Relaxed structures from a DFT study of an adlayer of Cp on Ni(111)

They can include metastable forms and reference structures, such as a clean host or a free molecule. Learned potentials proposed many of the starting structures, and made any amorphous part.

A slab (C5H5Ni100, net moment 63 μB), relaxed in rev-vdW-DF2 with the first 50 atoms held:
110
Lattice="12.3637 0 0 -6.1818 10.7072 0 0 0 25" pbc="T T F"
Ni 0 0 6
Ni 2.473 0 6
Ni 4.946 0 6
Ni 7.418 0 6
Ni 9.891 0 6
Ni -1.236 2.141 6
Ni 1.236 2.141 6
Ni 3.709 2.141 6
Ni 6.182 2.141 6
Ni 8.655 2.141 6
Ni -2.473 4.283 6
Ni 0 4.283 6
Ni 2.473 4.283 6
Ni 4.946 4.283 6
Ni 7.418 4.283 6
Ni -3.709 6.424 6
Ni -1.236 6.424 6
Ni 1.236 6.424 6
Ni 3.709 6.424 6
Ni 6.182 6.424 6
Ni -4.946 8.566 6
Ni -2.473 8.566 6
Ni 0 8.566 6
Ni 2.473 8.566 6
Ni 4.946 8.566 6
Ni 0 1.428 8.019
Ni 2.473 1.428 8.019
Ni 4.946 1.428 8.019
Ni 7.418 1.428 8.019
Ni 9.891 1.428 8.019
Ni -1.236 3.569 8.019
Ni 1.236 3.569 8.019
Ni 3.709 3.569 8.019
Ni 6.182 3.569 8.019
Ni 8.655 3.569 8.019
Ni -2.473 5.71 8.019
Ni 0 5.71 8.019
Ni 2.473 5.71 8.019
Ni 4.946 5.71 8.019
Ni 7.418 5.71 8.019
Ni -3.709 7.852 8.019
Ni -1.236 7.852 8.019
Ni 1.236 7.852 8.019
Ni 3.709 7.852 8.019
Ni 6.182 7.852 8.019
Ni -4.946 9.993 8.019
Ni -2.473 9.993 8.019
Ni 0 9.993 8.019
Ni 2.473 9.993 8.019
Ni 4.946 9.993 8.019
Ni 1.237 0.714 10.024
Ni 3.711 0.715 10.032
Ni 6.186 0.716 10.027
Ni 8.659 0.726 10.041
Ni 11.126 0.731 10.049
Ni 2.472 2.857 10.028
Ni 4.949 2.857 10.029
Ni 7.431 2.853 10.041
Ni 1.224 4.989 10.04
Ni 3.709 4.997 10.03
Ni 6.19 4.992 10.036
Ni 8.666 4.988 10.045
Ni -2.472 7.137 10.024
Ni 0.001 7.136 10.029
Ni 2.473 7.136 10.031
Ni 4.944 7.137 10.029
Ni 7.416 7.136 10.025
Ni -3.709 9.279 10.031
Ni -1.233 9.28 10.032
Ni 1.24 9.28 10.03
Ni 3.71 9.288 10.035
Ni 6.179 9.279 10.026
Ni -0.016 2.848 10.051
Ni 9.893 2.857 10.06
Ni -1.251 4.986 10.051
Ni 4.943 0.001 12.031
Ni 1.268 2.133 12.011
Ni 3.711 2.144 12.031
Ni 6.162 2.139 12.017
Ni 0.014 4.293 12.031
Ni 2.477 4.287 12.028
Ni 4.938 4.287 12.03
Ni 7.393 4.303 12.025
Ni 1.239 6.431 12.03
Ni 3.706 6.425 12.03
Ni 6.173 6.434 12.028
Ni -3.722 6.465 12.008
Ni -1.23 6.459 12.013
Ni -4.947 8.569 12.03
Ni -2.472 8.578 12.03
Ni 0 8.57 12.032
Ni 2.47 8.56 12.03
Ni 4.946 8.558 12.028
Ni -6.159 10.682 12.01
Ni -3.701 10.706 12.03
Ni 1.223 10.693 12.017
Ni 3.711 10.679 12.02
Ni 8.624 2.121 12.111
Ni -1.201 2.108 12.165
Ni -2.491 4.337 12.154
C 10.381 1.782 14.07
C 9.017 2.319 14.052
C -1.052 2.884 14.079
C 9.135 3.779 14.054
C -1.83 4.131 14.076
H 10.616 0.783 14.442
H 8.337 4.435 14.407
H -0.038 2.823 14.475
H -1.442 5.068 14.48
H 8.191 1.808 14.555

A slab (C5H5Ni100, net moment 63 μB), relaxed in rev-vdW-DF2 with the first 50 atoms held:
110
Lattice="12.3637 0 0 -6.1818 10.7072 0 0 0 25" pbc="T T F"
Ni 0 0 6
Ni 2.473 0 6
Ni 4.946 0 6
Ni 7.418 0 6
Ni 9.891 0 6
Ni -1.236 2.141 6
Ni 1.236 2.141 6
Ni 3.709 2.141 6
Ni 6.182 2.141 6
Ni 8.655 2.141 6
Ni -2.473 4.283 6
Ni 0 4.283 6
Ni 2.473 4.283 6
Ni 4.946 4.283 6
Ni 7.418 4.283 6
Ni -3.709 6.424 6
Ni -1.236 6.424 6
Ni 1.236 6.424 6
Ni 3.709 6.424 6
Ni 6.182 6.424 6
Ni -4.946 8.566 6
Ni -2.473 8.566 6
Ni 0 8.566 6
Ni 2.473 8.566 6
Ni 4.946 8.566 6
Ni 0 1.428 8.019
Ni 2.473 1.428 8.019
Ni 4.946 1.428 8.019
Ni 7.418 1.428 8.019
Ni 9.891 1.428 8.019
Ni -1.236 3.569 8.019
Ni 1.236 3.569 8.019
Ni 3.709 3.569 8.019
Ni 6.182 3.569 8.019
Ni 8.655 3.569 8.019
Ni -2.473 5.71 8.019
Ni 0 5.71 8.019
Ni 2.473 5.71 8.019
Ni 4.946 5.71 8.019
Ni 7.418 5.71 8.019
Ni -3.709 7.852 8.019
Ni -1.236 7.852 8.019
Ni 1.236 7.852 8.019
Ni 3.709 7.852 8.019
Ni 6.182 7.852 8.019
Ni -4.946 9.993 8.019
Ni -2.473 9.993 8.019
Ni 0 9.993 8.019
Ni 2.473 9.993 8.019
Ni 4.946 9.993 8.019
Ni 1.234 0.714 10.026
Ni 3.709 0.713 10.031
Ni 6.185 0.714 10.032
Ni 8.659 0.714 10.03
Ni 11.128 0.722 10.034
Ni -0.001 2.874 10.049
Ni 2.473 2.856 10.024
Ni 4.948 2.857 10.032
Ni 7.423 2.857 10.027
Ni 9.895 2.868 10.041
Ni 3.709 4.999 10.028
Ni 6.185 4.999 10.029
Ni 8.668 4.994 10.041
Ni -2.462 7.13 10.044
Ni 2.46 7.131 10.04
Ni 4.946 7.138 10.03
Ni 7.427 7.134 10.037
Ni -3.711 9.278 10.025
Ni -1.235 9.279 10.024
Ni 1.238 9.277 10.029
Ni 3.709 9.278 10.031
Ni 6.181 9.278 10.029
Ni -1.234 4.999 10.06
Ni 1.22 4.989 10.051
Ni -0.015 7.127 10.051
Ni 2.471 0.004 12.03
Ni 4.946 0.012 12.03
Ni 7.419 0.004 12.032
Ni 1.259 2.117 12.011
Ni 3.717 2.14 12.03
Ni 6.18 2.143 12.031
Ni 8.641 2.127 12.018
Ni 11.129 2.113 12.019
Ni 2.505 4.274 12.01
Ni 4.948 4.286 12.031
Ni 7.398 4.28 12.017
Ni 1.251 6.434 12.031
Ni 3.714 6.428 12.028
Ni 6.174 6.428 12.03
Ni 8.63 6.444 12.026
Ni -2.486 8.607 12.008
Ni 0.006 8.601 12.013
Ni 2.475 8.572 12.03
Ni 4.942 8.567 12.03
Ni 7.409 8.576 12.028
Ni 3.706 10.702 12.03
Ni 6.182 10.7 12.028
Ni 9.862 4.261 12.112
Ni 0.037 4.253 12.167
Ni -1.256 6.479 12.15
C -2.008 5.91 14.049
C -0.729 3.934 14.074
C -2.102 4.45 14.052
C 0.182 5.051 14.078
C -0.615 6.286 14.075
H -0.478 2.941 14.45
H -2.818 6.554 14.399
H 1.198 5.007 14.473
H -0.244 7.229 14.479
H 9.443 3.927 14.555

A slab (C5H5Ni100, net moment 63 μB), relaxed in rev-vdW-DF2 with the first 50 atoms held:
110
Lattice="12.3637 0 0 -6.1818 10.7072 0 0 0 25" pbc="T T F"
Ni 0 0 6
Ni 2.473 0 6
Ni 4.946 0 6
Ni 7.418 0 6
Ni 9.891 0 6
Ni -1.236 2.141 6
Ni 1.236 2.141 6
Ni 3.709 2.141 6
Ni 6.182 2.141 6
Ni 8.655 2.141 6
Ni -2.473 4.283 6
Ni 0 4.283 6
Ni 2.473 4.283 6
Ni 4.946 4.283 6
Ni 7.418 4.283 6
Ni -3.709 6.424 6
Ni -1.236 6.424 6
Ni 1.236 6.424 6
Ni 3.709 6.424 6
Ni 6.182 6.424 6
Ni -4.946 8.566 6
Ni -2.473 8.566 6
Ni 0 8.566 6
Ni 2.473 8.566 6
Ni 4.946 8.566 6
Ni 0 1.428 8.019
Ni 2.473 1.428 8.019
Ni 4.946 1.428 8.019
Ni 7.418 1.428 8.019
Ni 9.891 1.428 8.019
Ni -1.236 3.569 8.019
Ni 1.236 3.569 8.019
Ni 3.709 3.569 8.019
Ni 6.182 3.569 8.019
Ni 8.655 3.569 8.019
Ni -2.473 5.71 8.019
Ni 0 5.71 8.019
Ni 2.473 5.71 8.019
Ni 4.946 5.71 8.019
Ni 7.418 5.71 8.019
Ni -3.709 7.852 8.019
Ni -1.236 7.852 8.019
Ni 1.236 7.852 8.019
Ni 3.709 7.852 8.019
Ni 6.182 7.852 8.019
Ni -4.946 9.993 8.019
Ni -2.473 9.993 8.019
Ni 0 9.993 8.019
Ni 2.473 9.993 8.019
Ni 4.946 9.993 8.019
Ni 1.237 0.714 10.031
Ni 3.711 0.713 10.032
Ni 6.186 0.715 10.027
Ni 8.656 0.73 10.046
Ni 11.126 0.722 10.034
Ni -0.008 2.853 10.034
Ni 2.474 2.856 10.031
Ni 4.953 2.853 10.031
Ni -1.249 4.989 10.044
Ni 1.236 4.995 10.028
Ni 3.714 4.996 10.028
Ni 6.196 4.989 10.041
Ni -2.472 7.135 10.028
Ni 0.004 7.136 10.025
Ni 2.477 7.136 10.029
Ni 4.949 7.135 10.028
Ni 7.424 7.133 10.032
Ni -3.708 9.279 10.032
Ni -1.232 9.277 10.03
Ni 1.241 9.279 10.026
Ni 3.71 9.281 10.027
Ni 6.182 9.278 10.031
Ni 7.433 2.856 10.057
Ni 9.879 2.863 10.064
Ni 8.66 4.985 10.056
Ni 2.47 0.002 12.033
Ni -1.224 2.134 12.034
Ni 1.241 2.14 12.026
Ni 3.702 2.14 12.03
Ni 6.155 2.123 12.02
Ni 0.03 4.297 12.011
Ni 2.475 4.284 12.029
Ni 4.927 4.286 12.017
Ni 1.246 6.43 12.028
Ni 3.707 6.426 12.029
Ni 6.169 6.438 12.017
Ni -3.708 6.458 12.024
Ni -1.211 6.456 12.01
Ni -4.947 8.574 12.03
Ni -2.472 8.578 12.028
Ni 0.002 8.567 12.03
Ni 2.473 8.556 12.028
Ni 4.946 8.563 12.029
Ni -6.177 10.704 12.026
Ni -1.245 10.702 12.028
Ni 1.224 10.674 12.011
Ni 3.713 10.674 12.011
Ni 7.389 4.298 12.112
Ni 8.64 2.094 12.161
Ni -2.439 4.329 12.152
C 9.407 2.337 14.075
C 7.99 2.601 14.073
C 10.107 3.628 14.073
C 7.784 4.051 14.054
C 9.11 4.67 14.059
H 7.238 1.902 14.444
H -3.077 5.687 14.416
H 9.856 1.423 14.469
H -1.248 3.754 14.469
H 6.928 4.518 14.55

A slab (C10H10Ni100, net moment 61.6 μB), relaxed in rev-vdW-DF2 with the first 50 atoms held:
120
Lattice="12.3637 0 0 -6.1818 10.7072 0 0 0 25" pbc="T T F"
Ni 0 0 6
Ni 2.473 0 6
Ni 4.946 0 6
Ni 7.418 0 6
Ni 9.891 0 6
Ni -1.236 2.141 6
Ni 1.236 2.141 6
Ni 3.709 2.141 6
Ni 6.182 2.141 6
Ni 8.655 2.141 6
Ni -2.473 4.283 6
Ni 0 4.283 6
Ni 2.473 4.283 6
Ni 4.946 4.283 6
Ni 7.418 4.283 6
Ni -3.709 6.424 6
Ni -1.236 6.424 6
Ni 1.236 6.424 6
Ni 3.709 6.424 6
Ni 6.182 6.424 6
Ni -4.946 8.566 6
Ni -2.473 8.566 6
Ni 0 8.566 6
Ni 2.473 8.566 6
Ni 4.946 8.566 6
Ni 0 1.428 8.019
Ni 2.473 1.428 8.019
Ni 4.946 1.428 8.019
Ni 7.418 1.428 8.019
Ni 9.891 1.428 8.019
Ni -1.236 3.569 8.019
Ni 1.236 3.569 8.019
Ni 3.709 3.569 8.019
Ni 6.182 3.569 8.019
Ni 8.655 3.569 8.019
Ni -2.473 5.71 8.019
Ni 0 5.71 8.019
Ni 2.473 5.71 8.019
Ni 4.946 5.71 8.019
Ni 7.418 5.71 8.019
Ni -3.709 7.852 8.019
Ni -1.236 7.852 8.019
Ni 1.236 7.852 8.019
Ni 3.709 7.852 8.019
Ni 6.182 7.852 8.019
Ni -4.946 9.993 8.019
Ni -2.473 9.993 8.019
Ni 0 9.993 8.019
Ni 2.473 9.993 8.019
Ni 4.946 9.993 8.019
Ni 1.234 0.711 10.023
Ni 3.706 0.713 10.028
Ni 6.18 0.712 10.026
Ni 8.654 0.712 10.017
Ni 11.127 0.723 10.025
Ni -0.001 2.869 10.037
Ni 2.473 2.857 10.021
Ni 4.944 2.865 10.032
Ni 7.414 2.855 10.014
Ni 9.891 2.873 10.046
Ni 1.227 4.996 10.033
Ni 3.711 5.012 10.034
Ni 6.182 5.017 10.042
Ni 8.671 4.99 10.041
Ni -2.458 7.13 10.044
Ni -0.012 7.132 10.042
Ni 2.478 7.132 10.042
Ni -3.724 9.271 10.033
Ni -1.238 9.281 10.019
Ni 1.246 9.274 10.027
Ni 3.723 9.269 10.04
Ni 6.166 9.268 10.046
Ni -1.238 5 10.06
Ni 4.949 7.14 10.058
Ni 7.413 7.124 10.055
Ni 0.006 0.029 12.009
Ni 2.472 0.008 12.028
Ni 4.939 0.012 12.027
Ni 7.406 0.011 12.027
Ni 9.872 0.031 12.004
Ni 1.25 2.129 12.014
Ni 3.707 2.135 12.028
Ni 6.171 2.13 12.026
Ni 8.624 2.117 12.008
Ni 11.121 2.124 12.018
Ni 7.408 4.243 11.988
Ni 2.48 4.264 11.999
Ni 4.944 4.254 12.018
Ni -3.69 6.426 12.003
Ni 1.237 6.442 12.006
Ni -4.936 8.581 12.025
Ni -2.475 8.604 12.007
Ni 0.002 8.609 12.007
Ni 2.452 8.594 12.018
Ni 0.031 4.263 12.107
Ni 3.682 6.406 12.108
Ni 9.859 4.247 12.165
Ni 6.213 6.394 12.164
Ni -1.221 6.479 12.163
Ni 4.926 8.62 12.155
C 4.071 6.605 14.047
C -1.682 3.897 14.064
C -0.333 4.47 14.05
C -2.641 4.974 14.083
C -0.489 5.926 14.059
C 5.435 6.064 14.066
C -1.897 6.242 14.083
C 6.367 7.165 14.074
C 4.193 8.065 14.053
C 5.592 8.414 14.075
H 10.472 2.888 14.423
H 5.663 5.062 14.435
H 0.288 6.604 14.417
H 3.395 8.723 14.404
H 0.506 3.975 14.547
H 8.713 4.876 14.485
H 7.38 7.109 14.477
H -2.302 7.172 14.485
H 5.983 9.351 14.475
H 3.25 6.093 14.559

A slab (C10H10Ni100, net moment 61.7 μB), relaxed in rev-vdW-DF2 with the first 50 atoms held:
120
Lattice="12.3637 0 0 -6.1818 10.7072 0 0 0 25" pbc="T T F"
Ni 0 0 6
Ni 2.473 0 6
Ni 4.946 0 6
Ni 7.418 0 6
Ni 9.891 0 6
Ni -1.236 2.141 6
Ni 1.236 2.141 6
Ni 3.709 2.141 6
Ni 6.182 2.141 6
Ni 8.655 2.141 6
Ni -2.473 4.283 6
Ni 0 4.283 6
Ni 2.473 4.283 6
Ni 4.946 4.283 6
Ni 7.418 4.283 6
Ni -3.709 6.424 6
Ni -1.236 6.424 6
Ni 1.236 6.424 6
Ni 3.709 6.424 6
Ni 6.182 6.424 6
Ni -4.946 8.566 6
Ni -2.473 8.566 6
Ni 0 8.566 6
Ni 2.473 8.566 6
Ni 4.946 8.566 6
Ni 0 1.428 8.019
Ni 2.473 1.428 8.019
Ni 4.946 1.428 8.019
Ni 7.418 1.428 8.019
Ni 9.891 1.428 8.019
Ni -1.236 3.569 8.019
Ni 1.236 3.569 8.019
Ni 3.709 3.569 8.019
Ni 6.182 3.569 8.019
Ni 8.655 3.569 8.019
Ni -2.473 5.71 8.019
Ni 0 5.71 8.019
Ni 2.473 5.71 8.019
Ni 4.946 5.71 8.019
Ni 7.418 5.71 8.019
Ni -3.709 7.852 8.019
Ni -1.236 7.852 8.019
Ni 1.236 7.852 8.019
Ni 3.709 7.852 8.019
Ni 6.182 7.852 8.019
Ni -4.946 9.993 8.019
Ni -2.473 9.993 8.019
Ni 0 9.993 8.019
Ni 2.473 9.993 8.019
Ni 4.946 9.993 8.019
Ni 1.234 0.713 10.025
Ni 3.707 0.716 10.025
Ni 6.179 0.713 10.022
Ni 8.654 0.711 10.021
Ni 11.127 0.723 10.034
Ni -0.004 2.869 10.037
Ni 2.472 2.865 10.024
Ni 4.943 2.873 10.043
Ni 7.415 2.858 10.017
Ni 9.892 2.872 10.045
Ni 1.232 4.993 10.04
Ni 6.17 5.001 10.05
Ni 8.665 4.988 10.049
Ni -2.461 7.128 10.044
Ni -0.014 7.128 10.041
Ni 2.48 7.127 10.047
Ni 7.417 7.125 10.044
Ni -3.713 9.275 10.021
Ni -1.24 9.278 10.018
Ni 1.236 9.274 10.017
Ni 3.712 9.275 10.022
Ni 6.176 9.274 10.027
Ni -1.24 4.999 10.058
Ni 3.721 5.007 10.061
Ni 4.941 7.126 10.054
Ni -0.002 0.003 12.028
Ni 2.464 0.002 12.03
Ni 4.937 0.002 12.026
Ni 7.411 0.001 12.027
Ni 9.882 0.002 12.024
Ni 1.24 2.123 12.01
Ni 3.699 2.109 12.009
Ni 6.179 2.102 12.006
Ni 8.632 2.107 12.005
Ni 11.12 2.115 12.023
Ni 2.475 4.269 12.014
Ni 7.407 4.253 12.001
Ni -3.708 6.441 12.012
Ni 1.225 6.459 11.999
Ni -4.941 8.588 12.013
Ni -2.483 8.604 12.007
Ni -0.002 8.609 12.005
Ni 2.45 8.604 12.006
Ni 4.941 8.6 12.019
Ni 0.026 4.266 12.103
Ni 6.205 6.447 12.104
Ni 4.955 4.233 12.162
Ni 9.855 4.244 12.157
Ni -1.231 6.479 12.164
Ni 3.677 6.47 12.162
C -0.316 4.516 14.045
C 5.842 6.201 14.049
C -1.64 3.889 14.051
C 4.238 4.465 14.077
C 5.652 4.748 14.065
C -2.644 4.925 14.077
C 3.523 5.749 14.075
C -0.534 5.967 14.064
C -1.954 6.221 14.079
C 4.506 6.804 14.06
H 10.557 2.869 14.405
H 6.406 4.048 14.429
H 0.207 6.679 14.432
H 4.32 7.819 14.418
H 3.805 3.545 14.473
H 8.72 4.79 14.493
H 2.518 5.862 14.484
H -2.403 7.133 14.476
H 0.535 4.051 14.552
H 6.687 6.682 14.551

A slab (C10H10Ni100, net moment 61.5 μB), relaxed in rev-vdW-DF2 with the first 50 atoms held:
120
Lattice="12.3637 0 0 -6.1818 10.7072 0 0 0 25" pbc="T T F"
Ni 0 0 6
Ni 2.473 0 6
Ni 4.946 0 6
Ni 7.418 0 6
Ni 9.891 0 6
Ni -1.236 2.141 6
Ni 1.236 2.141 6
Ni 3.709 2.141 6
Ni 6.182 2.141 6
Ni 8.655 2.141 6
Ni -2.473 4.283 6
Ni 0 4.283 6
Ni 2.473 4.283 6
Ni 4.946 4.283 6
Ni 7.418 4.283 6
Ni -3.709 6.424 6
Ni -1.236 6.424 6
Ni 1.236 6.424 6
Ni 3.709 6.424 6
Ni 6.182 6.424 6
Ni -4.946 8.566 6
Ni -2.473 8.566 6
Ni 0 8.566 6
Ni 2.473 8.566 6
Ni 4.946 8.566 6
Ni 0 1.428 8.019
Ni 2.473 1.428 8.019
Ni 4.946 1.428 8.019
Ni 7.418 1.428 8.019
Ni 9.891 1.428 8.019
Ni -1.236 3.569 8.019
Ni 1.236 3.569 8.019
Ni 3.709 3.569 8.019
Ni 6.182 3.569 8.019
Ni 8.655 3.569 8.019
Ni -2.473 5.71 8.019
Ni 0 5.71 8.019
Ni 2.473 5.71 8.019
Ni 4.946 5.71 8.019
Ni 7.418 5.71 8.019
Ni -3.709 7.852 8.019
Ni -1.236 7.852 8.019
Ni 1.236 7.852 8.019
Ni 3.709 7.852 8.019
Ni 6.182 7.852 8.019
Ni -4.946 9.993 8.019
Ni -2.473 9.993 8.019
Ni 0 9.993 8.019
Ni 2.473 9.993 8.019
Ni 4.946 9.993 8.019
Ni 1.235 0.71 10.017
Ni 3.71 0.712 10.026
Ni 6.184 0.714 10.027
Ni 8.656 0.712 10.022
Ni 11.127 0.723 10.026
Ni -0.001 2.872 10.044
Ni 2.475 2.854 10.014
Ni 4.946 2.866 10.033
Ni 7.418 2.857 10.02
Ni 9.892 2.869 10.038
Ni 1.219 4.989 10.041
Ni 3.709 5.015 10.04
Ni 6.179 5.012 10.035
Ni 8.663 4.997 10.032
Ni -2.46 7.132 10.043
Ni -0.015 7.13 10.044
Ni 7.412 7.132 10.04
Ni -3.719 9.274 10.026
Ni -1.235 9.281 10.019
Ni 1.249 9.271 10.032
Ni 3.724 9.268 10.047
Ni 6.165 9.269 10.042
Ni -1.236 5 10.06
Ni 2.477 7.124 10.055
Ni 4.94 7.14 10.058
Ni 0.012 0.029 12.006
Ni 2.479 0.01 12.026
Ni 4.947 0.013 12.027
Ni 7.413 0.01 12.027
Ni 9.88 0.03 12.008
Ni 1.26 2.116 12.006
Ni 3.713 2.13 12.026
Ni 6.178 2.137 12.028
Ni 8.635 2.13 12.014
Ni 11.126 2.125 12.021
Ni 2.476 4.243 11.988
Ni 4.94 4.255 12.022
Ni 7.407 4.264 11.998
Ni -3.713 6.444 12.003
Ni 1.215 6.428 12.005
Ni -4.93 8.596 12.015
Ni -2.479 8.61 12.007
Ni -0.001 8.605 12.007
Ni 2.459 8.583 12.024
Ni 9.853 4.267 12.105
Ni 6.208 6.412 12.107
Ni 0.025 4.246 12.161
Ni 3.674 6.39 12.156
Ni -1.253 6.479 12.168
Ni 4.954 8.619 12.163
C -2.166 4.5 14.047
C 5.852 6.645 14.046
C -0.836 3.884 14.053
C 0.158 4.929 14.083
C -1.962 5.951 14.066
C 4.521 6.032 14.052
C -0.545 6.22 14.085
C 3.529 7.08 14.075
C 5.651 8.097 14.066
C 4.236 8.369 14.08
H -0.66 2.865 14.406
H 4.345 5.013 14.407
H -2.715 6.653 14.43
H 6.41 8.794 14.428
H 9.346 4.03 14.547
H 1.162 4.796 14.489
H 2.525 6.965 14.486
H -0.109 7.136 14.486
H 3.792 9.284 14.476
H 6.699 6.174 14.554

A slab (C10H10Ni100, net moment 61.6 μB), relaxed in rev-vdW-DF2 with the first 50 atoms held:
120
Lattice="12.3637 0 0 -6.1818 10.7072 0 0 0 25" pbc="T T F"
Ni 0 0 6
Ni 2.473 0 6
Ni 4.946 0 6
Ni 7.418 0 6
Ni 9.891 0 6
Ni -1.236 2.141 6
Ni 1.236 2.141 6
Ni 3.709 2.141 6
Ni 6.182 2.141 6
Ni 8.655 2.141 6
Ni -2.473 4.283 6
Ni 0 4.283 6
Ni 2.473 4.283 6
Ni 4.946 4.283 6
Ni 7.418 4.283 6
Ni -3.709 6.424 6
Ni -1.236 6.424 6
Ni 1.236 6.424 6
Ni 3.709 6.424 6
Ni 6.182 6.424 6
Ni -4.946 8.566 6
Ni -2.473 8.566 6
Ni 0 8.566 6
Ni 2.473 8.566 6
Ni 4.946 8.566 6
Ni 0 1.428 8.019
Ni 2.473 1.428 8.019
Ni 4.946 1.428 8.019
Ni 7.418 1.428 8.019
Ni 9.891 1.428 8.019
Ni -1.236 3.569 8.019
Ni 1.236 3.569 8.019
Ni 3.709 3.569 8.019
Ni 6.182 3.569 8.019
Ni 8.655 3.569 8.019
Ni -2.473 5.71 8.019
Ni 0 5.71 8.019
Ni 2.473 5.71 8.019
Ni 4.946 5.71 8.019
Ni 7.418 5.71 8.019
Ni -3.709 7.852 8.019
Ni -1.236 7.852 8.019
Ni 1.236 7.852 8.019
Ni 3.709 7.852 8.019
Ni 6.182 7.852 8.019
Ni -4.946 9.993 8.019
Ni -2.473 9.993 8.019
Ni 0 9.993 8.019
Ni 2.473 9.993 8.019
Ni 4.946 9.993 8.019
Ni 1.234 0.709 10.018
Ni 3.708 0.713 10.027
Ni 6.182 0.714 10.027
Ni 8.656 0.713 10.021
Ni 11.127 0.724 10.027
Ni 0 2.869 10.04
Ni 2.476 2.857 10.018
Ni 4.947 2.866 10.034
Ni 7.418 2.856 10.017
Ni 9.894 2.869 10.04
Ni 1.223 4.992 10.043
Ni 3.711 5.011 10.034
Ni 6.182 5.015 10.042
Ni 8.667 4.995 10.03
Ni -2.458 7.131 10.043
Ni -0.013 7.131 10.045
Ni 2.471 7.13 10.046
Ni 7.406 7.127 10.05
Ni -3.724 9.27 10.03
Ni -1.238 9.281 10.019
Ni 1.244 9.275 10.027
Ni 3.723 9.269 10.044
Ni 6.164 9.267 10.046
Ni -1.232 5 10.059
Ni 4.946 7.14 10.058
Ni 0.01 0.026 12.007
Ni 2.477 0.007 12.026
Ni 4.944 0.014 12.028
Ni 7.411 0.015 12.028
Ni 9.877 0.034 12.007
Ni 1.266 2.115 12.005
Ni 3.717 2.134 12.028
Ni 6.181 2.134 12.027
Ni 8.64 2.131 12.014
Ni 11.13 2.126 12.024
Ni 2.492 4.257 11.995
Ni 4.95 4.256 12.023
Ni 7.423 4.252 11.993
Ni -3.702 6.437 11.994
Ni 1.224 6.438 12.017
Ni -4.938 8.586 12.023
Ni -2.478 8.607 12.008
Ni -0.001 8.61 12.006
Ni 2.45 8.595 12.015
Ni 0.037 4.24 12.145
Ni 9.864 4.275 12.114
Ni 3.676 6.412 12.104
Ni 6.21 6.391 12.159
Ni -1.243 6.481 12.172
Ni 4.93 8.62 12.164
C -0.852 3.871 14.039
C 5.355 6.033 14.05
C 4.026 6.651 14.043
C -2.142 4.565 14.053
C 0.206 4.852 14.068
C -1.848 6.002 14.083
C -0.417 6.183 14.075
C 6.35 7.077 14.077
C 4.232 8.103 14.066
C 5.649 8.369 14.082
H -0.734 2.84 14.382
H 5.528 5.014 14.405
H 3.477 8.803 14.428
H 1.202 4.658 14.47
H -2.545 6.746 14.474
H 7.353 6.954 14.488
H 0.083 7.071 14.464
H 6.096 9.282 14.477
H 9.35 4.143 14.56
H 3.18 6.188 14.561
